Relaxed surfaces of HfTaC (F-43m)

Miller indices refer to the conventional cell with roughly a = 8.9 Å. A slab's termination, or an adsorbate's site, needn't be the most stable one. Unless it was free, the lattice is the bulk crystal's, which may come from another functional.

A (100) slab (12 C, 12 Hf and 12 Ta atoms), relaxed in r2SCAN:
36
Lattice="6.3304 0 0 0 6.3304 0 0 0 26.2118" pbc="T T F"
C 1.649 3.165 7.383
C 4.681 3.165 7.383
Hf 0 1.64 7.544
Hf 0 4.69 7.544
Ta 3.165 1.689 7.65
Ta 3.165 4.641 7.65
Hf 1.59 0 9.728
Hf 4.741 0 9.728
C 3.165 1.633 9.745
Ta 1.532 3.165 9.748
Ta 4.799 3.165 9.748
C 3.165 4.697 9.745
C 1.536 0 12.015
C 4.794 0 12.015
Ta 0 1.543 12.019
Hf 3.165 1.568 11.956
Ta 0 4.787 12.019
Hf 3.165 4.763 11.956
Ta 1.543 0 14.193
Ta 4.787 0 14.193
C 0 1.536 14.197
C 0 4.794 14.197
Hf 1.568 3.165 14.256
Hf 4.763 3.165 14.256
Ta 3.165 1.532 16.463
Hf 0 1.59 16.483
C 1.633 3.165 16.467
C 4.697 3.165 16.467
Hf 0 4.741 16.483
Ta 3.165 4.799 16.463
Ta 1.689 3.165 18.562
Ta 4.641 3.165 18.562
Hf 1.64 0 18.668
Hf 4.69 0 18.668
C 3.165 1.649 18.829
C 3.165 4.681 18.829

A (111) slab (8 C, 8 Hf and 8 Ta atoms), relaxed in r2SCAN with the first 12 atoms held:
24
Lattice="6.3304 0 0 -3.1652 5.4823 0 0 0 23.9849" pbc="T T F"
Ta 0 1.791 10.065
Hf 3.165 1.827 10.06
Ta -1.614 4.587 10.065
Ta 1.614 4.587 10.065
C 0 0 11.316
Hf 1.568 0.905 12.669
Hf 4.763 0.905 12.669
Ta 0 3.655 12.701
Hf 3.165 3.672 12.669
C 0 1.879 13.973
C -1.538 4.543 13.973
C 1.538 4.543 13.973
Hf 3.165 0.068 7.475
Hf 1.641 2.707 7.475
Hf 4.689 2.707 7.475
Ta 0 0 7.664
C 1.548 0.894 8.803
C 4.783 0.894 8.803
C 3.165 3.695 8.803
Hf 0 0 15.239
Ta -1.508 2.784 15.206
Ta 1.508 2.784 15.206
Ta 0 5.396 15.206
C 0 3.655 16.297

A (211) slab (24 C, 24 Hf and 24 Ta atoms), relaxed in r2SCAN with the first 30 atoms held:
72
Lattice="6.3304 0 0 0 15.5062 0 0 0 27.7408" pbc="T T F"
Hf 1.598 7.101 12.077
Hf 4.733 7.101 12.077
C 1.627 10.965 12.094
C 4.703 10.965 12.094
Ta 1.551 14.873 12.05
Ta 4.779 14.873 12.05
C 0 0.628 12.931
Ta 0 4.536 13.019
Hf 3.165 4.541 12.982
C 3.165 8.453 12.982
Ta 3.165 12.237 12.982
Hf 0 12.27 12.965
Hf 1.568 1.932 13.905
Hf 4.763 1.932 13.905
C 1.538 5.797 13.922
C 4.792 5.797 13.922
Ta 1.614 9.704 13.878
Ta 4.716 9.704 13.878
C 0 3.285 14.81
Ta 0 7.068 14.81
Hf 3.165 7.101 14.792
C 3.165 10.965 14.759
Hf 0 14.878 14.81
Ta 3.165 14.873 14.846
C 1.627 0.628 15.749
C 4.703 0.628 15.749
Ta 1.551 4.536 15.705
Ta 4.779 4.536 15.705
Hf 1.598 12.27 15.732
Hf 4.733 12.27 15.732
Hf 0 4.567 7.667
Ta 3.165 4.572 7.757
Hf 1.635 1.923 8.397
Hf 4.695 1.923 8.397
C 1.641 5.935 8.369
C 4.69 5.935 8.369
Hf 0 7.077 9.334
Hf 3.165 14.921 9.277
C 3.165 3.267 9.361
Ta 3.165 6.982 9.422
Ta 0 14.922 9.484
Hf 1.525 12.235 10.229
Hf 4.806 12.235 10.229
C 1.548 0.633 10.26
C 4.782 0.633 10.26
Ta 1.55 4.524 10.264
Ta 4.781 4.524 10.264
Ta 0 1.904 11.148
Hf 3.165 1.946 11.124
C 3.165 5.778 11.144
Hf 0 9.726 11.13
C 0 13.605 11.148
Ta 3.165 9.719 11.273
Ta 0 9.631 16.54
Ta 3.165 1.833 16.643
Hf 0 1.921 16.634
Hf 3.165 9.672 16.641
C 0 5.64 16.71
C 3.165 13.624 16.666
Hf 1.523 7.075 17.501
Hf 4.808 7.075 17.501
C 1.542 10.991 17.548
C 4.788 10.991 17.548
Ta 1.656 14.884 17.511
Ta 4.675 14.884 17.511
C 3.165 0.559 18.255
Ta 0 12.198 18.427
C 0 8.327 18.535
Hf 3.165 12.282 18.456
Ta 1.48 9.721 19.167
Ta 4.851 9.721 19.167
C 0 10.867 19.991

A (100) slab (12 C, 12 Hf and 12 Ta atoms), relaxed in r2SCAN:
36
Lattice="6.3304 0 0 0 6.3304 0 0 0 26.2533" pbc="T T F"
C 0 1.522 7.438
C 0 4.808 7.438
Hf 1.517 3.165 7.603
Hf 4.813 3.165 7.603
Ta 1.507 0 7.786
Ta 4.823 0 7.786
Hf 0 1.584 9.804
Ta 3.165 1.644 9.789
C 1.625 3.165 9.83
C 4.705 3.165 9.83
Hf 0 4.746 9.804
Ta 3.165 4.687 9.789
Hf 1.6 0 12.013
Hf 4.73 0 12.013
C 3.165 1.626 11.984
Ta 1.617 3.165 11.996
Ta 4.713 3.165 11.996
C 3.165 4.705 11.984
Hf 3.165 1.565 14.241
Hf 3.165 4.765 14.241
C 1.539 0 14.27
C 4.791 0 14.27
Ta 0 1.548 14.257
Ta 0 4.783 14.257
C 0 1.54 16.424
Hf 1.581 3.165 16.449
Hf 4.749 3.165 16.449
C 0 4.79 16.424
Ta 1.522 0 16.464
Ta 4.809 0 16.464
Ta 3.165 1.658 18.467
Ta 3.165 4.673 18.467
Hf 0 1.648 18.651
Hf 0 4.682 18.651
C 1.643 3.165 18.816
C 4.687 3.165 18.816

A (311) slab (16 C, 16 Hf and 16 Ta atoms), relaxed in r2SCAN with the first 17 atoms held:
48
Lattice="6.3304 0 0 -3.1652 10.4978 0 0 0 26.4279" pbc="T T F"
Hf 3.165 1.9 11.536
Ta 0 1.871 11.559
Hf -1.598 7.153 11.562
Hf 1.598 7.153 11.562
C 3.165 8.642 12.217
Ta 0 4.791 12.935
Hf 3.165 4.79 12.899
Ta -1.614 10.03 12.882
Ta 1.614 10.03 12.882
C 0 0.928 13.529
C -1.538 6.19 13.605
C 1.538 6.19 13.605
Hf 3.165 7.626 14.235
Hf 1.568 2.381 14.261
Hf 4.763 2.381 14.261
Ta 0 7.597 14.258
C 0 3.871 14.917
Hf 0 3.872 7.671
Ta 3.165 3.9 7.753
C 1.64 5.352 8.121
C 4.69 5.352 8.121
Hf 1.646 1.417 8.825
Hf 4.684 1.417 8.825
Hf 0 6.643 8.865
Ta 3.165 6.567 8.969
C 3.165 2.891 9.568
Ta 1.55 4.292 10.231
Ta 4.78 4.292 10.231
Hf 0 9.563 10.158
Ta 3.165 9.585 10.31
C 1.538 0.459 10.868
C 4.792 0.459 10.868
C 3.165 5.685 10.875
Ta 0 10.425 15.519
Ta -1.514 5.258 15.567
Ta 1.514 5.258 15.567
Hf 3.165 10.481 15.607
C 1.625 1.447 16.28
C 4.705 1.447 16.28
C 0 6.53 16.377
Hf 0 2.859 16.942
Hf -1.526 8.074 16.902
Hf 1.526 8.074 16.902
Ta 3.165 2.775 16.951
C 0 9.483 17.706
Ta 1.682 0.461 18.092
Ta 4.648 0.461 18.092
C 3.165 1.728 18.715

A (511) slab (24 C, 24 Hf and 24 Ta atoms), relaxed in r2SCAN with the first 31 atoms held:
72
Lattice="6.3304 0 0 -3.1652 16.4468 0 0 0 26.5936" pbc="T T F"
C 1.538 0.296 11.413
C 4.792 0.296 11.413
C 3.165 8.579 11.365
Ta 0 1.791 11.826
Hf 3.165 1.816 11.799
Ta -1.614 10.057 11.792
Ta 1.614 10.057 11.792
C 3.165 11.54 12.202
Ta 0 4.897 12.705
Hf 3.165 4.89 12.669
Hf -1.598 13.094 12.685
Hf 1.598 13.094 12.685
C 1.538 6.387 13.136
C 4.792 6.387 13.136
C 3.165 14.671 13.087
Ta 0 7.882 13.549
Hf 3.165 7.907 13.522
Ta -1.614 16.148 13.515
Ta 1.614 16.148 13.515
C 0 1.184 13.925
Hf 1.568 2.738 14.408
Hf 4.763 2.738 14.408
Ta 0 10.989 14.428
Hf 3.165 10.982 14.392
C 0 4.315 14.81
C -1.538 12.479 14.859
C 1.538 12.479 14.859
Ta 1.551 5.793 15.238
Ta 4.779 5.793 15.238
Hf 3.165 13.999 15.245
Ta 0 13.974 15.272
Hf 0 3.153 7.676
Ta 3.165 3.183 7.746
C 1.639 4.682 7.878
C 4.691 4.682 7.878
Hf 0 6.099 8.407
Ta 3.165 6.011 8.501
Hf 1.643 0.9 9.22
Hf 4.687 0.9 9.22
Hf 0 9.193 9.289
Ta 3.165 9.215 9.354
C -1.653 10.704 9.533
C 1.653 10.704 9.533
C 3.165 2.482 9.699
Ta 1.548 3.973 10.124
Ta 4.782 3.973 10.124
Hf 0 12.101 10.107
Ta 3.165 12.073 10.17
C 3.165 5.46 10.532
Hf 0 15.242 10.898
Hf 1.589 7.025 10.966
Hf 4.741 7.025 10.966
Ta 3.165 15.294 11.052
C 0 7.19 15.815
Ta 3.165 0.525 16.06
Hf 0 0.598 16.131
Hf -1.519 8.814 16.077
Hf 1.519 8.814 16.077
C 1.625 2.15 16.555
C 4.705 2.15 16.555
C 0 10.359 16.675
Ta -1.485 11.875 16.881
Ta 1.485 11.875 16.881
Ta 3.165 3.567 17.001
Hf 0 3.656 16.969
C 0 13.257 17.509
Hf -1.53 14.882 17.79
Hf 1.53 14.882 17.79
C 0 16.397 18.371
Ta 1.682 1.473 18.506
Ta 4.649 1.473 18.506
C 3.165 2.824 18.914

A (221) slab (28 C, 28 Hf and 28 Ta atoms), relaxed in r2SCAN with the first 36 atoms held:
84
Lattice="6.3304 0 0 0 18.9912 0 0 0 27.62" pbc="T T F"
Ta 0 12.102 11.943
Hf 3.165 12.138 11.948
Ta 0 2.627 12.003
Hf 3.165 2.653 11.976
C 1.627 16.852 11.976
C 4.703 16.852 11.976
C 0 0.572 12.743
Hf 1.598 5.265 12.715
Hf 4.733 5.265 12.715
C 0 10.038 12.66
Ta 1.614 14.792 12.704
Ta 4.716 14.792 12.704
Hf 0 17.414 13.44
Ta 3.165 17.377 13.435
C 1.538 3.136 13.468
C 4.792 3.136 13.468
Hf 0 7.928 13.468
Ta 3.165 7.902 13.495
Ta 1.551 1.076 14.196
Ta 4.779 1.076 14.196
C 3.165 5.847 14.235
Hf 1.568 10.541 14.207
Hf 4.763 10.541 14.207
C 3.165 15.313 14.152
Ta 0 3.661 14.928
Hf 3.165 3.698 14.932
C 1.627 8.411 14.96
C 4.703 8.411 14.96
Ta 0 13.178 14.987
Hf 3.165 13.203 14.96
C 0 1.597 15.644
Ta 1.614 6.351 15.688
Ta 4.716 6.351 15.688
C 0 11.122 15.727
Hf 1.598 15.816 15.699
Hf 4.733 15.816 15.699
Hf 0 5.797 7.591
Ta 3.165 5.779 7.707
Hf 1.524 8.368 8.207
Hf 4.807 8.368 8.207
C 3.165 3.859 8.369
C 1.61 6.245 9.019
C 4.72 6.245 9.019
Hf 3.165 11.139 8.979
Ta 0 11 9.142
Ta 1.654 4.216 9.73
Ta 4.676 4.216 9.73
Hf 1.64 13.674 9.698
Hf 4.69 13.674 9.698
C 0 8.972 9.761
Hf 0 6.833 10.481
Ta 3.165 6.842 10.466
C 1.546 11.572 10.48
C 4.784 11.572 10.48
Hf 0 16.408 10.477
Ta 3.165 16.308 10.636
C 3.165 4.726 11.164
Ta 1.56 9.507 11.205
Ta 4.771 9.507 11.205
C 3.165 14.278 11.241
Hf 1.511 18.962 11.159
Hf 4.819 18.962 11.159
Ta 3.165 8.864 16.376
Hf 0 8.966 16.432
Hf 0 18.488 16.423
Ta 3.165 18.49 16.398
C 1.549 13.681 16.492
C 4.781 13.681 16.492
C 3.165 6.901 16.951
Ta 1.509 11.652 17.167
Ta 4.822 11.652 17.167
C 3.165 16.377 17.217
Hf 1.51 2.146 17.254
Hf 4.82 2.146 17.254
Ta 0 14.161 17.89
Hf 3.165 14.234 17.941
C 1.621 18.961 17.911
C 4.71 18.961 17.911
C 0 12.182 18.456
Ta 1.641 16.926 18.605
Ta 4.689 16.926 18.605
Ta 3.165 0.418 19.229
Hf 0 0.481 19.33
C 3.165 17.48 19.887

A (511) slab (24 C, 24 Hf and 24 Ta atoms), relaxed in r2SCAN with the first 29 atoms held:
72
Lattice="6.3304 0 0 -3.1652 16.4468 0 0 0 24.8707" pbc="T T F"
C 3.165 5.448 10.479
Hf 0 15.246 10.946
Hf 1.598 7.002 10.962
Hf 4.733 7.002 10.962
Ta 3.165 15.253 10.982
C 1.538 0.296 11.413
C 4.792 0.296 11.413
C 3.165 8.579 11.365
Ta 0 1.791 11.826
Hf 3.165 1.816 11.799
Ta -1.614 10.057 11.792
Ta 1.614 10.057 11.792
C 3.165 11.54 12.202
Ta 0 4.897 12.705
Hf 3.165 4.89 12.669
Hf -1.598 13.094 12.685
Hf 1.598 13.094 12.685
C 1.538 6.387 13.136
C 4.792 6.387 13.136
C 3.165 14.671 13.087
Ta 0 7.882 13.549
Hf 3.165 7.907 13.522
Ta -1.614 16.148 13.515
Ta 1.614 16.148 13.515
C 0 1.184 13.925
Hf 1.568 2.738 14.408
Hf 4.763 2.738 14.408
Ta 0 10.989 14.428
Hf 3.165 10.982 14.392
Hf 0 3.182 7.552
Hf -1.529 11.298 7.609
Hf 1.529 11.298 7.609
Ta 3.165 3.181 7.73
C 1.643 4.658 7.831
C 4.688 4.658 7.831
C 0 12.876 7.873
Hf 0 6.04 8.418
Ta 3.165 6.006 8.469
Ta -1.508 14.22 8.63
Ta 1.508 14.22 8.63
C 0 15.754 8.675
Hf 0 9.147 9.129
Hf 1.624 0.853 9.176
Hf 4.707 0.853 9.176
Ta 3.165 9.155 9.316
C 3.165 2.451 9.664
C -1.616 10.592 9.682
C 1.616 10.592 9.682
Ta 1.55 3.961 10.1
Ta 4.78 3.961 10.1
Hf 0 12.138 10.148
Ta 3.165 12.092 10.078
C 0 4.338 14.822
C -1.542 12.536 14.856
C 1.542 12.536 14.856
Ta 1.524 5.812 15.228
Ta 4.807 5.812 15.228
Hf 3.165 13.996 15.226
Ta 0 14.006 15.338
C 0 7.211 15.819
Ta 3.165 0.719 15.886
Hf 0 0.666 16.095
Hf -1.518 8.826 16.072
Hf 1.518 8.826 16.072
C 1.622 2.073 16.658
C 4.709 2.073 16.658
Ta 3.165 3.568 16.672
C 0 10.349 16.682
Ta -1.477 11.882 16.827
Ta 1.477 11.882 16.827
Hf 0 3.599 16.914
C 0 13.227 17.249

A (331) slab (20 C, 20 Hf and 20 Ta atoms), relaxed in r2SCAN with the first 28 atoms held:
60
Lattice="6.3304 0 0 3.1652 13.7968 0 0 0 26.7472" pbc="T T F"
C 4.792 11.225 11.089
C 7.869 11.225 11.089
Hf 3.165 2.192 11.608
Ta 6.33 2.164 11.631
Ta 4.779 9.099 11.59
Ta 7.881 9.099 11.59
C 6.33 0.041 12.145
Hf 1.598 4.71 12.625
Hf 4.733 4.71 12.625
Hf 3.165 11.625 12.606
Ta 6.33 11.589 12.597
C 1.538 2.511 13.143
C 4.792 2.511 13.143
C 6.33 9.46 13.086
Ta 1.551 0.385 13.644
Ta 4.779 0.385 13.644
Ta 3.165 7.247 13.685
Hf 6.33 7.275 13.662
C 3.165 5.124 14.199
Hf 3.165 2.911 14.659
Ta 6.33 2.876 14.651
Hf 4.763 9.793 14.679
Hf 7.898 9.793 14.679
C 6.33 0.746 15.14
C 4.703 7.594 15.197
C 7.957 7.594 15.197
Ta 1.614 5.468 15.698
Ta 4.716 5.468 15.698
Hf 6.33 5.797 7.592
Ta 3.165 5.765 7.706
C 3.165 3.786 8.152
Hf 4.805 8.282 8.481
Hf 7.856 8.282 8.481
C 1.609 6.085 9.06
C 4.721 6.085 9.06
Ta 1.654 3.991 9.546
Ta 4.676 3.991 9.546
Hf 3.165 10.95 9.549
Ta 6.33 10.808 9.696
C 6.33 8.722 10.089
Hf 4.679 13.405 10.506
Hf 7.981 13.405 10.506
Ta 3.165 6.523 10.564
Hf 6.33 6.515 10.578
C 3.165 4.342 11.025
Hf 3.165 12.37 15.688
Ta 6.33 12.377 15.659
C 6.33 10.183 16.247
Ta 3.165 7.89 16.656
Hf 6.33 7.971 16.717
Hf 1.512 1.114 16.802
Hf 4.819 1.114 16.802
C 3.165 5.874 17.014
C 4.786 12.677 17.218
C 7.875 12.677 17.218
Ta 4.806 10.579 17.683
Ta 7.855 10.579 17.683
Ta 6.33 12.979 18.576
Hf 3.165 13.033 18.684
C 6.33 10.988 19.018

A (531) slab (28 C, 28 Hf and 28 Ta atoms), relaxed in r2SCAN with the first 36 atoms held:
84
Lattice="10.9646 0 0 -1.8274 10.8112 0 0 0 27.4027" pbc="T T F"
C 9.086 3.389 11.643
Ta 2.723 1.368 11.979
Ta 8.205 1.424 12.01
Ta 1.827 6.777 12.04
Hf 7.292 6.793 12.011
C 0 10.219 12.336
C 6.422 4.74 12.379
C 0.939 4.818 12.421
Hf 0 2.789 12.746
Ta 5.519 2.786 12.751
Hf -0.905 8.196 12.775
Hf 4.577 8.17 12.761
C 3.604 6.169 13.157
Ta 8.205 4.148 13.493
Ta 2.723 4.204 13.523
Hf 1.81 9.573 13.524
Ta 7.31 9.557 13.553
C 7.31 2.188 13.85
C 0.939 7.52 13.892
C 6.422 7.598 13.934
Hf 0.922 0.138 14.274
Hf 6.405 0.165 14.288
Ta 0.036 5.566 14.264
Hf 5.482 5.569 14.26
C 9.086 8.949 14.67
Hf 9.12 1.542 15.038
Ta 2.723 6.928 15.006
Ta 8.205 6.984 15.036
Ta 3.655 1.526 15.066
C 1.827 4.968 15.363
C 6.422 10.3 15.405
C 0.939 10.378 15.448
Hf 0.922 2.945 15.801
Hf 6.405 2.918 15.787
Hf 0 8.349 15.773
Ta 5.519 8.346 15.778
Ta 5.574 9.202 7.737
C 4.73 7.382 8.033
Hf 2.749 10.645 8.331
Hf 8.239 10.628 8.398
C 7.351 8.551 8.56
Hf 7.241 1.223 8.949
Ta 6.349 6.731 9.115
Ta 1.776 1.15 9.174
C -0.803 9.971 9.295
C 4.57 9.97 9.378
Hf 4.59 2.575 9.627
Hf 10.086 2.687 9.734
Ta 3.721 8.023 9.72
Hf 9.144 8.056 9.744
C 3.604 0.594 10.134
Hf 1.74 4.061 10.438
Ta 6.43 9.45 10.534
Ta 0.887 9.465 10.51
Ta 7.283 3.967 10.611
C 5.447 7.421 10.843
C 0.925 1.983 10.886
C 6.403 2.045 10.878
Hf 5.499 0.011 11.242
Hf -0.902 5.372 11.241
Hf 4.563 5.39 11.273
Ta 9.113 10.789 11.274
C 5.452 0.866 16.195
Ta 9.14 4.4 16.465
Ta 8.168 9.675 16.483
Hf 3.637 4.306 16.566
Ta 2.69 9.766 16.574
C 8.258 2.313 16.918
C 2.776 2.257 16.961
C 7.215 7.833 17.007
Ta 1.93 0.316 17.299
Hf 7.319 0.288 17.301
Hf 6.423 5.773 17.285
Hf 1.002 5.716 17.361
C -0.046 3.708 17.663
Ta 4.576 1.601 17.934
Ta 10.014 1.783 18.024
Hf 9.077 7.093 17.974
C 1.851 10.589 18.245
C 8.153 5.13 18.492
Ta 7.397 3.114 18.606
Hf 1.786 3.095 18.712
Ta 9.92 4.453 19.317
C 9.091 2.625 19.665
